Relaxed structures from a DFT study of these cases:
- an O vacancy near the interface of amorphous Al2O3 on amorphous In3GaZn2O8
- an O vacancy with 2 N in place of 2 O beside it near the interface of amorphous Al2O3 on amorphous In3GaZn2O8

They can include metastable forms and reference structures, such as a clean host or a free molecule. Learned potentials proposed many of the starting structures, and made any amorphous part.

A periodic cell (Al52Ga10In30N2O155Zn20, charge -2), relaxed in r2SCAN:
269
Lattice="11 0 0 0 11 0 0 0 26.1985" pbc="T T T"
O 7.552 9.482 0.221
O 0.336 10.068 0.192
In 8.229 3.531 0.399
In 2.557 3.752 0.648
O 5.545 7.18 0.623
Zn 6.983 0.248 0.827
Zn 3.604 0.341 0.773
O 9.221 5.18 1.03
O 5.974 3.189 1.136
Ga 5.735 5.287 1.051
In 3.464 7.462 1.1
O 1.312 7.735 1.141
In 9.402 9.103 1.069
O 3.857 5.228 1.408
In 0.088 6.029 1.421
Zn 0.039 2.41 1.627
O 9.169 2.242 1.697
O 3.272 9.677 1.731
O 3.287 2.039 1.897
Zn 1.337 9.726 1.955
O 1.034 3.973 2.257
O 5.858 0.112 2.407
O 9.466 7.486 2.382
O 8.847 10.524 2.539
O 0.864 0.788 2.554
O 6.531 5.647 2.747
In 5.334 2.115 2.783
Zn 8.467 5.726 2.756
O 3.917 7.269 3.157
Zn 4.144 5.203 3.43
Ga 10.311 0.08 3.51
Ga 2.338 1.552 3.467
Zn 8.862 2.734 3.531
O 0.578 6.505 3.594
O 0.244 9.44 3.616
In 4.272 9.455 3.577
O 7.157 1.973 3.926
O 9.446 4.5 4.039
Ga 10.197 7.728 4.109
O 4.739 3.534 4.163
O 6.15 8.93 4.19
In 7.261 10.713 4.157
O 3.566 0.389 4.25
In 0.657 4.432 4.315
Zn 2.308 7.118 4.311
O 10.032 1.508 4.569
In 6.438 6.899 4.597
O 2.671 5.282 4.814
O 1.78 2.589 4.876
O 8.546 7.162 4.966
O 2.925 8.739 5.205
Zn 1.158 9.501 5.394
O 8.865 10.187 5.54
In 6.297 2.905 5.616
O 6.877 5.022 5.682
O 10.848 8.101 5.871
Zn 4.305 0.532 6.041
O 6.331 0.504 5.964
In 8.991 4.916 6.128
O 5.095 6.906 6.226
In 3.095 3.946 6.273
O 0.161 4.895 6.29
In 9.191 1.06 6.482
Zn 1.198 1.599 6.528
O 4.495 2.41 6.592
O 8.088 2.941 6.735
In 8.893 8.42 6.837
O 1.115 10.68 6.871
Zn 0.373 6.602 7.095
In 3.877 8.274 7.116
O 10.604 2.216 7.322
Zn 5.857 5.501 7.316
O 9.349 6.433 7.624
O 4.296 10.317 7.574
O 2.132 2.812 7.769
O 1.778 7.783 7.85
O 7.13 8.733 7.888
In 6.453 10.783 7.984
O 4.152 4.73 8.065
Ga 0.924 9.502 8.252
O 8.397 0.548 8.374
In 4.011 2.524 8.71
O 10.175 9.11 8.757
O 5.974 1.737 8.915
In 7.803 2.805 8.884
O 6.812 4.854 8.895
In 0.332 3.004 9.093
O 4.36 8.037 9.193
Zn 8.636 5.626 9.277
O 9.467 3.906 9.533
Zn 2.248 7.492 9.815
In 6.562 8.164 9.842
O 1.841 9.595 9.852
In 3.986 10.082 9.867
O 3.316 1.034 9.988
O 10.996 1.131 10.021
In 4.803 5.209 10.052
O 6.115 10.206 10.114
In 9.268 0.115 10.229
Ga 10.148 8.073 10.348
O 1.776 3.739 10.4
O 8.484 7.258 10.379
O 0.481 6.875 10.595
Zn 1.578 0.401 10.685
O 4.588 3.255 10.711
Zn 5.95 1.606 10.932
O 7.986 1.685 10.855
O 3.149 6.297 11.044
O 5.961 6.562 11.062
O 9.88 9.535 11.525
Ga 2.963 2.816 11.59
In 1.319 5.27 11.84
O 3.74 9.554 11.992
Zn 7.931 6.386 12.116
O 2.078 1.339 12.305
In 8.865 2.89 12.311
In 4.464 7.48 12.257
O 10.758 3.824 12.507
O 6.223 8.582 12.643
O 5.388 1.235 12.708
N 7.753 4.643 12.682
O 2.866 4.137 12.876
Zn 5.572 10.38 12.864
O 10.009 1.174 13.257
Ga 9.931 9.058 13.337
O 8.739 7.637 13.499
Ga 0.79 1.465 13.581
In 2.495 9.505 13.647
O 0.638 8.45 13.757
O 0.793 5.72 13.926
O 3.42 7.582 13.991
Ga 5.814 2.351 14.199
Al 10.943 4.242 14.195
Zn 4.072 4.046 14.308
N 7.695 2.49 14.43
Al 7.876 4.32 14.441
In 7.095 8.402 14.529
O 1.386 0.002 14.573
O 6.371 10.316 14.73
O 0.894 2.877 14.767
Al 0.763 7.111 14.919
O 9.394 9.925 14.91
In 9.04 1.083 15.217
O 9.539 4.587 15.3
O 7.274 5.642 15.52
O 4.06 5.709 15.848
Al 3.643 7.602 15.815
O 3.066 9.37 15.763
O 10.3 7.282 15.919
O 5.277 1.513 16.006
O 5.623 7.641 15.957
Al 8.895 6.218 16.212
O 1.948 6.842 16.169
Al 6.165 0.03 16.289
O 2.98 3.465 16.339
Al 9.795 8.958 16.345
Al 1.821 10.53 16.253
Al 1.214 2.622 16.523
Al 5.713 5.815 16.451
O 10.38 2.057 16.721
Al 2.437 5.162 16.654
O 8.163 8.144 16.665
O 7.849 0.269 16.872
O 2.036 1.119 16.925
Al 4.527 2.8 16.963
O 0.308 9.737 16.958
O 0.657 4.316 17.06
Al 9.775 3.646 17.292
O 5.683 4.151 17.282
O 5.529 9.806 17.415
Al 6.537 8.231 17.496
O 8.877 5.221 17.704
O 8.025 2.896 17.79
O 3.848 7.733 17.863
O 6.547 6.389 18.028
Al 7.225 4.436 18.145
Al 7.905 1.241 18.336
Al 4.087 9.39 18.321
O 2.606 10.261 18.282
O 2.553 5.307 18.429
O 4.174 2.022 18.497
Al 2.526 1.136 18.738
Al 0.847 9.638 18.681
O 1.426 2.585 18.834
Al 2.688 6.961 18.937
Al 1.083 4.388 19.022
O 10.186 3.517 19.143
O 6.456 0.641 19.189
O 1.315 8.012 19.167
O 6.833 8.557 19.253
O 10.137 9.116 19.268
O 9.301 0.919 19.387
O 0.04 5.785 19.441
Al 10.858 1.887 19.509
O 0.76 0.227 19.561
Al 7.186 6.823 19.718
O 7.449 4.743 19.904
Al 9.415 5.057 19.876
Al 10.642 7.46 19.903
Al 5.045 1.566 19.99
O 8.901 6.829 20.043
O 4.524 9.38 20.139
Al 6.364 10.03 20.264
Al 9.462 10.383 20.257
O 3.301 0.913 20.461
O 3.405 6.809 20.547
O 1.811 4.343 20.898
O 5.904 6.424 20.9
O 5.872 2.856 20.991
O 7.95 10.233 21.067
O 0.401 1.926 21.273
Al 6.112 4.66 21.319
Al 4.8 7.802 21.291
Al 0.937 0.219 21.442
O 5.54 0.382 21.397
O 2.046 9.835 21.547
Al 3.767 10.494 21.488
O 9.805 4.661 21.592
Al 2.913 5.521 21.635
O 0.116 7.459 21.621
O 10.393 10.43 21.735
O 6.14 8.806 21.99
Al 1.342 3.121 22.07
O 4.331 4.603 22.213
Al 6.48 1.696 22.307
Al 1.667 8.172 22.382
Al 0.073 5.771 22.487
O 3.596 8.292 22.584
O 8.142 2.305 22.683
Al 7.527 9.598 22.652
O 7.152 4.866 22.834
O 1.851 6.324 22.798
Al 8.798 4.117 22.948
O 2.726 2.436 23.011
O 0.596 4.061 23.32
O 3.949 10.923 23.304
O 0.989 0.429 23.438
Al 10.427 10.022 23.427
Al 4.112 3.418 23.512
O 8.951 8.922 23.469
O 6.998 0.1 23.567
O 5.555 2.401 23.691
O 9.775 5.901 23.74
Al 2.622 0.877 23.879
O 0.713 8.819 23.856
O 4.959 6.437 24.101
Al 6.513 5.772 24.234
Al 4.104 7.912 24.21
Al 8.523 1.529 24.257
Al 9.208 7.393 24.401
Al 5.383 10.804 24.351
O 9.804 0.338 24.568
O 9.31 3.373 24.59
O 7.513 7.129 24.832
O 5.342 9.102 24.822
Al 0.043 3.853 24.957
O 3.978 3.397 25.296
O 2.778 8.049 25.341
Al 0.508 0.613 25.36
O 2.327 0.633 25.559
O 7.436 1.79 25.648
Al 5.651 2.577 25.593
O 6.569 4.629 25.582
Al 0.983 8.409 25.616
O 5.161 0.766 25.826
O 10.228 7.767 25.783
Al 6.512 8.222 25.826
O 0.424 2.336 25.855
O 0.991 4.958 25.959

A periodic cell (Al52Ga10In30N2O155Zn20), relaxed in r2SCAN:
269
Lattice="11 0 0 0 11 0 0 0 26.1985" pbc="T T T"
O 0.389 10.125 0.192
In 8.314 3.473 0.319
O 7.525 9.429 0.267
In 2.532 3.702 0.625
O 5.578 7.077 0.63
Zn 6.897 0.186 0.848
Zn 3.581 0.355 0.792
O 9.255 5.158 0.993
Ga 5.732 5.186 1.07
In 3.49 7.404 1.095
In 9.389 9.131 1.133
O 5.956 3.142 1.168
O 1.344 7.749 1.187
O 3.852 5.161 1.429
In 0.096 6.05 1.431
Zn 0.037 2.442 1.585
O 9.174 2.23 1.721
O 3.293 9.664 1.718
Zn 1.358 9.749 1.931
O 3.289 2.028 1.961
O 1.058 3.934 2.303
O 9.383 7.475 2.424
O 5.823 0.078 2.469
O 0.858 0.81 2.57
O 8.819 10.558 2.569
Zn 8.45 5.678 2.688
In 5.318 2.106 2.832
O 6.519 5.554 2.792
O 3.961 7.221 3.15
Zn 4.103 5.124 3.42
Ga 10.318 0.121 3.479
Ga 2.315 1.543 3.518
Zn 8.849 2.718 3.54
O 0.182 9.431 3.543
In 4.31 9.442 3.538
O 0.528 6.48 3.602
O 7.152 1.948 3.945
O 9.428 4.487 4.011
Ga 10.145 7.703 4.116
Zn 2.289 7.069 4.191
O 6.151 8.879 4.239
In 7.255 10.676 4.164
O 3.519 0.336 4.28
O 4.691 3.485 4.282
In 0.632 4.392 4.327
O 10.057 1.499 4.628
In 6.392 6.816 4.586
O 2.63 5.258 4.816
O 1.762 2.53 4.992
O 8.503 7.076 5.025
O 2.924 8.651 5.141
Zn 1.178 9.459 5.214
O 8.819 10.134 5.569
In 6.369 2.79 5.694
O 6.856 4.894 5.783
O 10.823 8.103 5.861
Zn 4.281 0.475 6.039
O 6.309 0.479 5.962
In 8.954 4.958 6.07
In 3.185 3.84 6.162
O 0.08 4.787 6.311
O 5.214 6.842 6.314
In 9.313 0.967 6.51
Zn 1.252 1.57 6.729
O 4.536 2.329 6.688
O 8.287 2.862 6.721
O 1.213 10.632 6.68
In 8.803 8.381 6.818
Zn 0.341 6.533 7.037
In 3.799 8.118 7.004
Zn 5.964 5.429 7.463
O 4.336 10.155 7.487
O 9.35 6.449 7.638
O 1.697 7.705 7.839
O 2.151 2.91 7.851
In 6.461 10.687 7.93
O 10.716 1.54 7.962
O 4.154 4.757 7.952
O 7.086 8.666 7.997
Ga 0.854 9.434 7.997
O 8.376 0.442 8.331
O 10.092 9.228 8.644
In 4.178 2.592 8.771
In 8.009 2.707 8.836
O 6.101 1.659 8.934
O 7.035 4.677 8.985
O 4.182 7.858 9.095
In 0.597 3.012 9.318
Zn 8.832 5.578 9.284
O 9.692 3.867 9.566
O 1.663 9.753 9.625
In 3.787 10.022 9.584
In 9.837 0.264 9.846
O 3.414 1.02 9.801
In 3.749 5.624 9.78
In 6.294 7.964 9.837
Zn 1.802 7.873 10
Ga 9.798 8.239 10.232
O 5.859 10.026 10.234
O 0.072 6.958 10.434
O 8.259 7.221 10.378
O 2.027 4.205 10.512
O 4.645 3.637 10.573
O 0.339 1.385 10.659
O 8.264 1.576 10.738
Zn 6.331 1.053 10.767
O 5.49 6.293 10.848
Zn 6.376 4.509 10.987
Zn 2.061 0.624 11.095
O 2.688 6.743 11.255
O 9.815 9.675 11.409
In 0.944 5.58 11.745
O 3.228 10.031 11.82
Ga 3.317 3.431 11.903
In 9.052 2.773 12.216
Zn 8.144 6.451 12.235
Zn 5.165 10.058 12.302
O 10.757 3.975 12.422
N 7.706 4.617 12.378
O 5.503 0.968 12.466
O 2.439 1.964 12.513
In 4.365 6.636 12.703
O 5.779 8.293 12.753
O 3.903 4.669 13.056
Ga 9.925 9.234 13.229
O 10.207 1.35 13.359
O 8.614 7.882 13.375
Ga 1.01 1.631 13.617
In 2.477 9.464 13.643
O 0.569 8.494 13.682
O 0.854 5.787 13.855
Ga 6.201 1.411 14.082
Al 10.972 4.322 14.133
O 3.26 7.606 14.091
N 7.731 2.456 14.223
Al 7.753 4.3 14.202
O 1.466 0.084 14.504
In 6.954 8.572 14.479
O 6.383 10.574 14.711
O 0.926 3.041 14.802
O 9.412 10.05 14.822
O 9.423 4.731 14.854
Al 0.769 7.175 14.882
In 9.162 1.179 15.249
O 7.176 5.674 15.263
O 5.287 1.604 15.834
O 10.194 7.312 15.753
O 3.023 9.423 15.777
Al 8.883 6.113 15.942
Al 3.572 7.662 15.921
O 5.606 7.745 15.93
O 4.037 5.87 16.025
O 1.842 6.874 16.218
Al 9.744 9.003 16.237
Al 1.786 10.588 16.228
Al 6.147 0.121 16.389
Al 5.72 5.881 16.384
O 2.933 3.523 16.452
O 8.074 8.378 16.537
Al 1.225 2.729 16.569
O 10.364 2.125 16.724
Al 2.489 5.23 16.67
O 7.843 0.395 16.854
O 1.979 1.171 16.907
Al 4.517 2.872 16.869
O 0.259 9.767 16.915
O 5.747 4.169 17.133
O 0.544 4.342 17.149
O 8.832 5.171 17.437
O 5.482 9.872 17.412
Al 9.783 3.624 17.496
Al 6.532 8.296 17.462
O 8.031 2.901 17.887
O 6.594 6.424 17.944
O 3.807 7.817 17.887
Al 7.239 4.469 18.083
O 2.563 10.314 18.273
Al 7.924 1.248 18.393
O 4.233 1.994 18.385
Al 4.057 9.46 18.361
O 2.509 5.36 18.453
Al 2.537 1.175 18.701
Al 0.799 9.664 18.667
O 1.402 2.599 18.863
Al 2.665 7.01 18.95
Al 1.081 4.427 19.066
O 6.468 0.611 19.193
O 1.283 8.043 19.173
O 6.82 8.573 19.223
O 10.144 3.526 19.289
O 10.114 9.124 19.285
O 9.306 0.929 19.44
O 10.991 5.782 19.515
O 0.727 0.219 19.62
Al 10.872 1.887 19.603
Al 7.187 6.839 19.677
Al 5.06 1.568 19.925
O 7.472 4.79 19.854
Al 10.637 7.481 19.942
Al 9.402 5.078 20.065
O 8.886 6.85 20.09
O 4.524 9.412 20.155
Al 6.377 10.01 20.301
Al 9.482 10.384 20.301
O 3.356 0.939 20.396
O 3.4 6.837 20.544
O 5.886 2.878 20.919
O 1.822 4.348 20.897
O 5.895 6.432 20.854
O 7.965 10.211 21.101
O 0.414 1.928 21.339
Al 6.088 4.686 21.293
Al 4.792 7.81 21.284
O 5.554 0.399 21.414
Al 0.922 0.209 21.51
Al 3.78 10.542 21.493
Al 2.933 5.529 21.619
O 2.078 9.868 21.585
O 0.15 7.454 21.654
O 9.749 4.698 21.766
O 10.392 10.406 21.794
O 6.154 8.789 21.962
Al 1.393 3.123 22.092
Al 6.411 1.75 22.25
O 4.345 4.593 22.185
Al 1.706 8.178 22.411
Al 0.155 5.785 22.582
O 3.627 8.285 22.605
O 8.108 2.149 22.705
Al 7.562 9.499 22.661
O 7.141 4.79 22.811
O 1.928 6.342 22.81
Al 8.701 3.881 22.927
O 2.782 2.411 22.98
O 0.705 4.088 23.333
O 3.962 10.914 23.332
O 1.003 0.433 23.486
Al 4.125 3.431 23.518
O 8.982 8.842 23.495
Al 10.446 9.964 23.478
O 5.568 2.397 23.681
O 7.027 10.95 23.662
Al 2.644 0.894 23.911
O 0.753 8.804 23.894
O 10.15 5.972 24.02
O 4.999 6.372 24.1
Al 8.329 1.187 24.235
Al 6.548 5.693 24.248
Al 4.114 7.831 24.218
Al 5.372 10.714 24.389
Al 9.283 7.367 24.503
O 9.787 0.273 24.587
O 9.282 3.52 24.567
O 5.354 9.013 24.842
Al 10.978 4.095 24.92
O 7.57 7.039 24.851
O 3.991 3.381 25.297
Al 0.49 0.7 25.354
O 2.8 8.006 25.362
O 2.323 0.779 25.6
Al 5.664 2.568 25.605
O 6.569 4.525 25.579
O 7.431 1.732 25.658
Al 1.013 8.433 25.659
O 5.163 0.726 25.838
O 0.352 2.444 25.818
Al 6.539 8.135 25.839
O 10.237 7.849 25.895
O 1.048 5.013 26.014

A periodic cell (Al52Ga10In30N2O155Zn20), relaxed in r2SCAN:
269
Lattice="11 0 0 0 11 0 0 0 26.1985" pbc="T T T"
O 0.34 10.078 0.206
O 7.534 9.467 0.254
In 8.243 3.507 0.393
In 2.546 3.755 0.638
O 5.548 7.152 0.631
Zn 6.937 0.232 0.825
Zn 3.588 0.351 0.776
O 9.23 5.174 1.006
Ga 5.731 5.261 1.056
In 3.471 7.451 1.102
In 9.393 9.112 1.096
O 5.969 3.186 1.162
O 1.322 7.736 1.164
O 3.853 5.217 1.423
In 0.091 6.033 1.424
Zn 0.048 2.433 1.622
O 9.181 2.24 1.714
O 3.277 9.681 1.729
O 3.298 2.052 1.905
Zn 1.342 9.724 1.951
O 1.038 3.988 2.272
O 5.855 0.109 2.441
O 9.442 7.485 2.416
O 0.872 0.798 2.56
O 8.853 10.532 2.567
Zn 8.465 5.716 2.716
In 5.327 2.121 2.812
O 6.532 5.629 2.76
O 3.955 7.272 3.159
Zn 4.136 5.201 3.424
Ga 10.329 0.102 3.504
Ga 2.348 1.552 3.457
Zn 8.879 2.746 3.535
In 4.314 9.479 3.542
O 0.583 6.521 3.617
O 0.239 9.444 3.611
O 7.168 1.982 3.932
O 9.454 4.519 4.025
Ga 10.196 7.735 4.122
O 4.721 3.542 4.222
O 6.166 8.938 4.226
In 7.284 10.71 4.155
O 3.6 0.415 4.252
In 0.664 4.449 4.325
Zn 2.329 7.135 4.279
O 10.047 1.514 4.595
In 6.436 6.897 4.569
O 2.671 5.307 4.837
O 1.798 2.598 4.865
O 8.55 7.144 5.023
O 2.968 8.753 5.181
Zn 1.188 9.492 5.342
In 6.358 2.9 5.633
O 8.877 10.167 5.554
O 6.877 5.007 5.685
O 10.861 8.11 5.891
Zn 4.362 0.537 6.022
O 6.404 0.522 5.998
In 8.982 5.009 6.081
In 3.198 3.89 6.177
O 0.128 4.856 6.318
O 5.166 6.929 6.254
In 9.167 1.042 6.468
Zn 1.218 1.585 6.469
O 4.575 2.39 6.629
O 8.169 2.969 6.76
O 1.222 10.666 6.817
In 8.896 8.429 6.851
Zn 0.406 6.584 7.068
In 3.907 8.293 7.067
Zn 5.887 5.491 7.316
O 10.653 1.982 7.45
O 4.335 10.35 7.588
O 2.178 2.815 7.701
O 9.377 6.452 7.665
O 1.807 7.791 7.813
O 7.159 8.801 7.951
In 6.462 10.832 8.034
O 4.218 4.717 8.097
Ga 0.928 9.486 8.166
O 8.412 0.56 8.405
In 4.043 2.563 8.716
O 10.187 9.175 8.77
In 7.859 2.791 8.867
O 6.89 4.86 8.915
O 6.003 1.751 8.967
In 0.428 2.977 9.033
O 4.358 8.064 9.161
Zn 8.701 5.625 9.303
O 9.558 3.88 9.682
Zn 2.354 7.549 9.751
In 6.577 8.161 9.838
O 1.817 9.685 9.777
In 3.93 10.133 9.774
O 3.291 1.115 10.056
In 4.943 5.216 10.058
In 9.319 0.106 10.224
O 10.928 1.343 10.341
Ga 10.2 8.078 10.323
O 6.037 10.168 10.251
O 1.9 3.618 10.35
O 8.534 7.264 10.406
O 0.586 6.914 10.505
Zn 1.522 0.408 10.703
O 4.679 3.287 10.74
O 8.054 1.71 10.873
O 3.251 6.311 10.992
Zn 6.124 1.955 11.053
O 6.007 6.617 11.137
O 9.966 9.522 11.549
Ga 3.076 2.645 11.565
In 1.516 5.257 11.584
In 9.273 3.132 11.878
O 3.622 9.476 11.915
Zn 7.934 6.346 12.149
In 4.468 7.478 12.32
Zn 5.463 10.374 12.321
O 2.115 1.255 12.374
O 10.938 4.337 12.528
N 7.777 4.497 12.451
O 5.266 1.232 12.645
O 2.976 4.085 12.766
O 6.13 8.675 12.773
O 10.016 1.513 13.253
Ga 9.934 8.93 13.334
O 8.625 7.633 13.511
Ga 0.804 1.386 13.621
In 2.431 9.432 13.627
O 0.612 8.212 13.747
O 3.336 7.504 14.015
Al 7.845 4.232 14.235
Ga 6.092 1.518 14.255
Al 0.086 4.257 14.257
Zn 3.267 4.59 14.467
N 7.562 2.503 14.628
In 7.093 8.666 14.579
O 1.235 10.865 14.564
O 0.92 2.811 14.777
O 1.274 5.444 14.759
O 9.389 9.954 14.823
O 6.379 10.654 14.775
O 9.521 4.664 14.961
Al 0.79 7.109 15.127
In 9.049 1.16 15.212
O 7.212 5.603 15.324
O 3.088 9.426 15.693
O 3.991 5.771 15.844
O 10.192 7.28 15.912
Al 3.645 7.675 15.877
O 5.594 7.688 15.914
O 5.145 1.557 15.993
Al 8.892 6.041 15.969
O 2.905 3.563 16.313
Al 9.719 9.001 16.327
Al 1.803 10.51 16.266
Al 5.715 5.848 16.358
O 1.936 7.092 16.446
Al 6.128 0.126 16.47
Al 1.155 2.621 16.572
O 8.036 8.415 16.597
O 10.329 2.071 16.728
Al 2.148 5.254 16.662
O 7.847 0.331 16.913
O 2.016 1.126 16.891
Al 4.444 2.876 16.97
O 0.261 9.725 16.951
O 0.532 4.297 17.129
O 5.663 4.18 17.182
O 5.462 9.826 17.422
Al 9.719 3.57 17.477
O 8.821 5.143 17.501
Al 6.481 8.253 17.491
O 7.984 2.879 17.916
O 6.572 6.399 17.946
O 3.915 7.748 17.906
Al 7.194 4.453 18.094
O 2.565 10.244 18.228
Al 7.895 1.226 18.419
O 2.471 5.311 18.419
Al 4.063 9.403 18.388
O 4.134 2.061 18.49
Al 2.491 1.121 18.735
Al 0.804 9.619 18.687
O 1.371 2.567 18.81
Al 2.675 6.969 18.905
Al 1.059 4.379 19.099
O 6.401 0.611 19.174
O 1.298 8.01 19.198
O 6.784 8.546 19.249
O 10.138 3.494 19.258
O 10.114 9.101 19.286
O 9.296 0.894 19.441
O 10.983 5.758 19.477
O 0.762 0.21 19.579
Al 10.846 1.857 19.583
Al 7.164 6.813 19.689
O 7.437 4.775 19.862
Al 10.624 7.447 19.93
Al 5.016 1.569 19.985
Al 9.376 5.055 19.997
O 8.873 6.827 20.049
O 4.493 9.383 20.169
Al 6.336 9.998 20.307
Al 9.443 10.347 20.296
O 3.303 0.889 20.428
O 3.387 6.793 20.526
O 1.806 4.31 20.894
O 5.884 6.416 20.879
O 5.869 2.857 20.971
O 7.927 10.215 21.088
O 0.411 1.907 21.308
Al 6.082 4.663 21.319
Al 4.773 7.782 21.293
O 5.526 0.388 21.408
Al 0.921 0.194 21.49
Al 3.754 10.495 21.511
Al 2.9 5.513 21.622
O 0.094 7.443 21.648
O 2.042 9.828 21.571
O 9.769 4.662 21.678
O 10.378 10.406 21.766
O 6.118 8.801 21.983
Al 1.351 3.106 22.101
O 4.319 4.595 22.203
Al 6.449 1.7 22.302
Al 1.657 8.157 22.399
Al 0.069 5.767 22.555
O 3.584 8.265 22.592
O 8.122 2.26 22.685
Al 7.512 9.567 22.675
O 7.135 4.845 22.831
O 1.851 6.309 22.797
O 2.741 2.42 23.011
Al 8.743 4.026 22.967
O 0.614 4.056 23.337
O 3.942 10.911 23.322
O 0.986 0.422 23.457
Al 4.109 3.424 23.521
O 8.935 8.893 23.494
Al 10.409 9.988 23.459
O 7.001 0.076 23.597
O 5.551 2.401 23.695
Al 2.62 0.876 23.9
O 9.848 5.899 23.852
O 0.706 8.801 23.877
O 4.958 6.414 24.106
Al 6.512 5.75 24.245
Al 4.1 7.888 24.217
Al 8.466 1.444 24.26
Al 5.374 10.784 24.37
Al 9.213 7.379 24.454
O 9.79 0.311 24.583
O 9.287 3.355 24.59
O 5.345 9.079 24.825
O 7.513 7.101 24.853
Al 0.008 3.892 24.962
O 3.977 3.398 25.303
Al 0.492 0.627 25.368
O 2.778 8.041 25.353
O 2.312 0.664 25.579
Al 5.649 2.584 25.604
O 6.561 4.589 25.581
Al 0.985 8.412 25.637
O 7.422 1.771 25.668
O 5.153 0.759 25.838
O 10.223 7.786 25.833
Al 6.512 8.201 25.838
O 0.4 2.357 25.855
O 0.993 4.969 25.969
